Relaxed crystal structures

LaPt3Se4 (Pm-3n), relaxed in r2SCAN+rVV10:
{"group": "Pm-3n", "cell": {"a": 7.021}, "sites": [["La", "2a", 0, 0, 0], ["Pt", "6c", 0.25, 0, 0.5], ["Se", "8e", 0.25, 0.25, 0.25]]}

PtPaSe (P4/nmm), relaxed in r2SCAN+rVV10:
{"group": "P4/nmm", "origin": 2, "cell": {"a": 3.926, "c": 8.339}, "sites": [["Pt", "2a", 0.75, 0.25, 0], ["Pa", "2c", 0.25, 0.25, 0.2537], ["Se", "2c", 0.25, 0.25, 0.6251]]}

PtPaSe (P4/nmm), relaxed in LDA:
{"group": "P4/nmm", "origin": 2, "cell": {"a": 3.877, "c": 8.171}, "sites": [["Pt", "2a", 0.75, 0.25, 0], ["Pa", "2c", 0.25, 0.25, 0.2576], ["Se", "2c", 0.25, 0.25, 0.625]]}

Ta2PtSe2 (I4/mmm), relaxed in r2SCAN+rVV10:
{"group": "I4/mmm", "cell": {"a": 3.088, "c": 19.704}, "sites": [["Pt", "2a", 0, 0, 0], ["Ta", "4e", 0, 0, 0.4054], ["Se", "4e", 0, 0, 0.1705]]}

PtHf2Se2 (I4/mmm), relaxed in r2SCAN+rVV10:
{"group": "I4/mmm", "cell": {"a": 3.353, "c": 17.881}, "sites": [["Pt", "2a", 0, 0, 0], ["Hf", "4e", 0, 0, 0.405], ["Se", "4e", 0, 0, 0.1707]]}

LiPtSe (F-43m), relaxed in r2SCAN+rVV10:
{"group": "F-43m", "cell": {"a": 5.886}, "sites": [["Se", "4a", 0, 0, 0], ["Li", "4b", 0.5, 0.5, 0.5], ["Pt", "4c", 0.25, 0.25, 0.25]]}

YPtSe (P4/nmm), relaxed in r2SCAN+rVV10:
{"group": "P4/nmm", "origin": 2, "cell": {"a": 3.861, "c": 8.548}, "sites": [["Pt", "2a", 0.75, 0.25, 0], ["Y", "2c", 0.25, 0.25, 0.2684], ["Se", "2c", 0.25, 0.25, 0.6321]]}

PtSbSe (P213), relaxed in LDA:
{"group": "P2_13", "cell": {"a": 6.289}, "sites": [["Pt", "4a", -0.0041, -0.0041, -0.0041], ["Sb", "4a", 0.6268, 0.6268, 0.6268], ["Se", "4a", 0.3808, 0.3808, 0.3808]]}

PtAsSe (P213), relaxed in r2SCAN+rVV10:
{"group": "P2_13", "cell": {"a": 6.115}, "sites": [["Pt", "4a", 0.0091, 0.0091, 0.0091], ["As", "4a", 0.6173, 0.6173, 0.6173], ["Se", "4a", 0.3843, 0.3843, 0.3843]]}
